Relaxed structures: Fm-3m Li2O(111) on R-3m SrCN2(11-20)

8 cells of Li2O(111) on 2 of SrCN2(11-20), with [1-21] along [1-10-1]; the film is strained by −0.9% and −3.5% in the plane and +1.2% along its normal. The learned potential PET-MAD placed the film on the substrate, for up to three pairs of terminations. DFT then relaxed up to 6 Å on each side of the interface, with the rest of the substrate held and the rest of the film rigid, and the same atoms of each slab alone.

The interface (20 C, 112 Li, 40 N, 56 O and 20 Sr atoms), relaxed in r2SCAN+rVV10:
248
Lattice="5.533 0 0 -0.113 12.4723 0 0 0 50.4" pbc="T T F"
C 2.785 0.012 6.743
C -0.038 6.248 6.743
N 3.799 0.703 6.751
Sr 4.147 3.13 6.832
N 4.482 5.555 6.773
N 0.976 6.94 6.751
Sr 1.325 9.366 6.832
N 1.659 11.791 6.773
Sr 0.011 0.004 8.553
N 2.483 3.634 8.643
Sr 2.721 6.241 8.553
N 5.193 9.87 8.643
N 0.255 2.61 8.666
C 1.369 3.121 8.66
N 2.965 8.847 8.666
C 4.079 9.357 8.66
C 2.769 0 10.601
N 3.892 0.503 10.6
N 4.357 5.734 10.612
C -0.054 6.236 10.601
N 1.069 6.739 10.6
N 1.534 11.97 10.612
Sr 4.125 3.118 10.653
Sr 1.302 9.355 10.653
Sr 0 0 12.605
N 0.232 2.61 12.605
C 1.355 3.118 12.605
N 2.478 3.626 12.605
Sr 2.71 6.236 12.605
N 2.942 8.846 12.605
C 4.065 9.354 12.605
N 5.188 9.863 12.605
C 2.767 0 14.581
N 3.889 0.508 14.581
Sr 4.122 3.118 14.581
N 4.354 5.728 14.581
C -0.057 6.236 14.581
N 1.066 6.744 14.581
Sr 1.298 9.354 14.581
N 1.531 11.964 14.581
Sr 0 0 16.557
N 0.232 2.61 16.557
C 1.355 3.118 16.557
N 2.478 3.626 16.557
Sr 2.71 6.236 16.557
N 2.942 8.846 16.557
C 4.065 9.354 16.557
N 5.188 9.863 16.557
C 2.767 0 18.533
N 3.889 0.508 18.533
Sr 4.122 3.118 18.533
N 4.354 5.728 18.533
C -0.057 6.236 18.533
N 1.066 6.744 18.533
Sr 1.298 9.354 18.533
N 1.531 11.964 18.533
Sr 0.005 0.015 20.525
N 0.253 2.612 20.484
C 1.376 3.115 20.503
N 2.498 3.62 20.521
Sr 2.709 6.236 20.467
N 2.954 8.843 20.484
C 4.065 9.37 20.476
N 5.176 9.898 20.467
C 5.419 6.263 22.431
N 1.002 6.778 22.374
Sr 1.282 9.383 22.443
Sr 4.178 3.118 22.5
N 4.31 5.742 22.494
C 2.786 0.011 22.571
N 3.911 0.507 22.586
N 1.547 11.986 22.561
C 3.994 9.333 24.242
N 5.07 9.922 24.213
N 0.392 2.498 24.29
C 1.455 3.112 24.302
Sr 2.544 6.249 24.287
N 2.915 8.746 24.316
N 2.521 3.725 24.35
Sr -0.068 12.443 24.506
Li 5.276 3.115 26.216
Li 2.645 4.432 26.34
Li 2.623 8.141 26.312
Li 5.316 9.423 26.265
Li 2.566 1.724 26.365
Li 5.323 6.297 26.416
Li 2.527 10.86 26.376
O 1.686 6.293 26.727
O 1.61 0.048 26.953
O 4.432 4.733 27.049
Li 5.325 0.07 27.091
O 4.398 1.596 27.14
O 4.421 7.849 27.085
O 4.331 10.998 27.145
O 1.703 3.161 27.247
O 1.64 9.428 27.199
Li 3.425 6.293 27.604
Li 3.351 0.062 27.734
Li 0.748 4.695 27.652
Li 0.738 7.869 27.672
Li 0.755 1.75 27.792
Li 3.547 3.16 27.829
Li 3.509 9.414 27.818
Li 0.688 10.857 27.783
Li 4.438 4.777 29.049
Li 1.655 0.064 29.142
Li 4.422 1.606 29.122
Li 1.686 3.213 29.13
Li 1.649 6.29 29.12
Li 4.416 7.812 29.051
Li 1.634 9.385 29.113
Li 4.341 10.989 29.115
O 3.474 6.294 29.742
O 3.503 0.061 29.767
O 0.744 1.611 29.776
O 3.529 3.185 29.798
O 0.739 4.759 29.76
O 0.719 7.832 29.756
O 3.472 9.409 29.79
O 0.664 10.98 29.771
Li 2.594 1.628 30.444
Li 5.35 3.195 30.425
Li 2.595 4.743 30.436
Li 5.325 6.294 30.433
Li 2.567 7.848 30.431
Li 5.297 9.397 30.42
Li 2.51 10.962 30.441
Li 5.364 0.058 30.456
Li 3.549 0.064 31.766
Li 0.769 1.623 31.766
Li 3.521 3.182 31.766
Li 0.741 4.741 31.766
Li 3.493 6.3 31.766
Li 0.712 7.859 31.766
Li 3.465 9.418 31.766
Li 0.684 10.977 31.766
O 5.392 0.062 32.434
O 2.612 1.621 32.434
O 5.364 3.18 32.434
O 2.583 4.739 32.434
O 5.336 6.298 32.434
O 2.555 7.857 32.434
O 5.307 9.416 32.434
O 2.527 10.975 32.434
Li 1.7 0.061 33.105
Li 4.452 1.62 33.105
Li 1.672 3.179 33.105
Li 4.424 4.738 33.105
Li 1.643 6.298 33.105
Li 4.396 7.857 33.105
Li 1.615 9.415 33.105
Li 4.367 10.975 33.105
Li 5.394 0.064 34.434
Li 2.613 1.623 34.434
Li 5.365 3.182 34.434
Li 2.585 4.741 34.434
Li 5.337 6.3 34.434
Li 2.557 7.859 34.434
Li 5.309 9.418 34.434
Li 2.528 10.977 34.434
O 1.703 0.062 35.102
O 4.456 1.621 35.102
O 1.675 3.18 35.102
O 4.428 4.739 35.102
O 1.647 6.298 35.102
O 4.399 7.857 35.102
O 1.619 9.416 35.102
O 4.371 10.975 35.102
Li 3.544 0.061 35.772
Li 0.763 1.62 35.772
Li 3.516 3.179 35.772
Li 0.735 4.738 35.772
Li 3.488 6.298 35.772
Li 0.707 7.857 35.772
Li 3.459 9.415 35.772
Li 0.679 10.975 35.772
Li 1.705 0.064 37.102
Li 4.457 1.623 37.102
Li 1.677 3.182 37.102
Li 4.429 4.741 37.102
Li 1.649 6.3 37.102
Li 4.401 7.859 37.102
Li 1.62 9.418 37.102
Li 4.373 10.977 37.102
O 3.548 0.062 37.77
O 0.767 1.621 37.77
O 3.52 3.18 37.77
O 0.739 4.739 37.77
O 3.491 6.298 37.77
O 0.711 7.857 37.77
O 3.463 9.416 37.77
O 0.682 10.975 37.77
Li 5.388 0.061 38.44
Li 2.608 1.62 38.44
Li 5.36 3.179 38.44
Li 2.58 4.738 38.44
Li 5.332 6.298 38.44
Li 2.551 7.857 38.44
Li 5.304 9.415 38.44
Li 2.523 10.975 38.44
Li 3.555 0.064 39.752
Li 0.775 1.623 39.752
Li 3.527 3.183 39.752
Li 0.747 4.742 39.752
Li 3.499 6.301 39.752
Li 0.718 7.86 39.752
Li 3.471 9.419 39.752
Li 0.69 10.978 39.752
O 5.402 0.063 40.405
O 2.622 1.622 40.405
O 5.374 3.181 40.405
O 2.593 4.74 40.405
O 5.346 6.3 40.405
O 2.565 7.859 40.405
O 5.318 9.418 40.405
O 2.537 10.977 40.405
Li 1.708 0.062 41.075
Li 4.46 1.621 41.075
Li 1.68 3.18 41.075
Li 4.432 4.739 41.075
Li 1.651 6.298 41.075
Li 4.404 7.857 41.075
Li 1.623 9.416 41.075
Li 4.375 10.975 41.075
Li 5.41 0.07 42.396
Li 2.63 1.629 42.396
Li 5.382 3.188 42.396
Li 2.601 4.747 42.396
Li 5.354 6.306 42.396
Li 2.573 7.865 42.396
Li 5.326 9.424 42.396
Li 2.545 10.983 42.396
O 1.72 0.069 43.065
O 4.472 1.628 43.065
O 1.692 3.187 43.065
O 4.444 4.746 43.065
O 1.663 6.305 43.065
O 4.416 7.864 43.065
O 1.635 9.423 43.065
O 4.388 10.982 43.065
Li 3.566 0.069 43.709
Li 0.785 1.628 43.709
Li 3.537 3.187 43.709
Li 0.757 4.746 43.709
Li 3.509 6.305 43.709
Li 0.729 7.864 43.709
Li 3.481 9.423 43.709
Li 0.7 10.982 43.709

The strained slab of Fm-3m Li2O(111) alone (112 Li and 56 O atoms), relaxed in r2SCAN+rVV10:
168
Lattice="5.533 0 0 -0.113 12.4723 0 0 0 30.24" pbc="T T F"
Li 5.372 0.057 6.487
Li 2.591 1.617 6.486
Li 5.343 3.176 6.486
Li 2.563 4.734 6.487
Li 5.315 6.293 6.487
Li 2.534 7.853 6.487
Li 5.287 9.412 6.486
Li 2.506 10.971 6.486
O 1.687 0.058 7.13
O 4.439 1.617 7.13
O 1.658 3.176 7.13
O 4.411 4.736 7.13
O 1.63 6.295 7.131
O 4.383 7.854 7.131
O 1.602 9.413 7.13
O 4.354 10.972 7.13
Li 3.53 0.058 7.803
Li 0.75 1.617 7.803
Li 3.502 3.175 7.804
Li 0.721 4.735 7.803
Li 3.474 6.295 7.803
Li 0.693 7.853 7.804
Li 3.446 9.412 7.803
Li 0.665 10.971 7.803
Li 1.697 0.063 9.129
Li 4.449 1.622 9.129
Li 1.668 3.182 9.13
Li 4.42 4.741 9.129
Li 1.641 6.299 9.13
Li 4.393 7.858 9.131
Li 1.612 9.417 9.129
Li 4.364 10.976 9.129
O 3.54 0.063 9.797
O 0.759 1.622 9.797
O 3.512 3.181 9.797
O 0.731 4.74 9.797
O 3.484 6.299 9.797
O 0.703 7.858 9.797
O 3.455 9.417 9.797
O 0.675 10.976 9.797
Li 5.383 0.062 10.465
Li 2.603 1.621 10.465
Li 5.355 3.18 10.465
Li 2.575 4.739 10.466
Li 5.327 6.298 10.465
Li 2.546 7.857 10.465
Li 5.298 9.416 10.465
Li 2.518 10.975 10.465
Li 3.55 0.068 11.783
Li 0.769 1.627 11.783
Li 3.522 3.186 11.783
Li 0.741 4.745 11.783
Li 3.493 6.304 11.783
Li 0.713 7.863 11.783
Li 3.465 9.422 11.783
Li 0.684 10.981 11.783
O 5.392 0.066 12.451
O 2.612 1.625 12.451
O 5.364 3.184 12.451
O 2.584 4.743 12.451
O 5.336 6.302 12.451
O 2.555 7.861 12.451
O 5.308 9.42 12.451
O 2.527 10.979 12.451
Li 1.7 0.065 13.121
Li 4.452 1.624 13.121
Li 1.672 3.183 13.121
Li 4.424 4.742 13.121
Li 1.644 6.301 13.121
Li 4.396 7.86 13.121
Li 1.615 9.419 13.121
Li 4.368 10.979 13.121
Li 5.394 0.068 14.451
Li 2.613 1.627 14.451
Li 5.366 3.186 14.451
Li 2.585 4.745 14.451
Li 5.338 6.304 14.451
Li 2.557 7.863 14.451
Li 5.309 9.422 14.451
Li 2.529 10.981 14.451
O 1.704 0.066 15.119
O 4.456 1.625 15.119
O 1.676 3.184 15.119
O 4.428 4.743 15.119
O 1.647 6.302 15.119
O 4.4 7.861 15.119
O 1.619 9.42 15.119
O 4.371 10.979 15.119
Li 3.545 0.065 15.789
Li 0.764 1.624 15.789
Li 3.516 3.183 15.789
Li 0.736 4.742 15.789
Li 3.488 6.301 15.789
Li 0.707 7.86 15.789
Li 3.46 9.419 15.789
Li 0.679 10.979 15.789
Li 1.705 0.068 17.119
Li 4.458 1.627 17.119
Li 1.677 3.186 17.119
Li 4.429 4.745 17.119
Li 1.649 6.304 17.119
Li 4.401 7.863 17.119
Li 1.621 9.422 17.119
Li 4.373 10.981 17.119
O 3.548 0.066 17.787
O 0.767 1.625 17.787
O 3.52 3.184 17.787
O 0.739 4.743 17.787
O 3.492 6.302 17.787
O 0.711 7.861 17.787
O 3.463 9.42 17.787
O 0.683 10.979 17.787
Li 5.389 0.065 18.457
Li 2.608 1.624 18.457
Li 5.361 3.183 18.457
Li 2.58 4.742 18.457
Li 5.332 6.301 18.457
Li 2.552 7.86 18.457
Li 5.304 9.419 18.457
Li 2.523 10.979 18.457
Li 3.556 0.068 19.768
Li 0.775 1.627 19.768
Li 3.528 3.186 19.768
Li 0.747 4.745 19.768
Li 3.499 6.304 19.768
Li 0.719 7.864 19.768
Li 3.471 9.422 19.768
Li 0.69 10.982 19.768
O 5.402 0.067 20.422
O 2.622 1.626 20.422
O 5.374 3.185 20.422
O 2.594 4.744 20.422
O 5.346 6.303 20.422
O 2.565 7.862 20.422
O 5.318 9.421 20.422
O 2.537 10.98 20.422
Li 1.708 0.066 21.092
Li 4.461 1.625 21.092
Li 1.68 3.184 21.092
Li 4.432 4.743 21.092
Li 1.652 6.302 21.092
Li 4.404 7.861 21.092
Li 1.623 9.42 21.092
Li 4.376 10.979 21.092
Li 5.411 0.074 22.413
Li 2.63 1.633 22.413
Li 5.382 3.192 22.413
Li 2.602 4.751 22.413
Li 5.354 6.31 22.413
Li 2.574 7.869 22.413
Li 5.326 9.428 22.413
Li 2.545 10.987 22.413
O 1.72 0.073 23.081
O 4.473 1.632 23.081
O 1.692 3.191 23.081
O 4.444 4.75 23.081
O 1.664 6.309 23.081
O 4.416 7.868 23.081
O 1.635 9.427 23.081
O 4.388 10.986 23.081
Li 3.566 0.072 23.726
Li 0.785 1.632 23.726
Li 3.538 3.191 23.726
Li 0.757 4.75 23.726
Li 3.51 6.309 23.726
Li 0.729 7.868 23.726
Li 3.481 9.427 23.726
Li 0.701 10.986 23.726
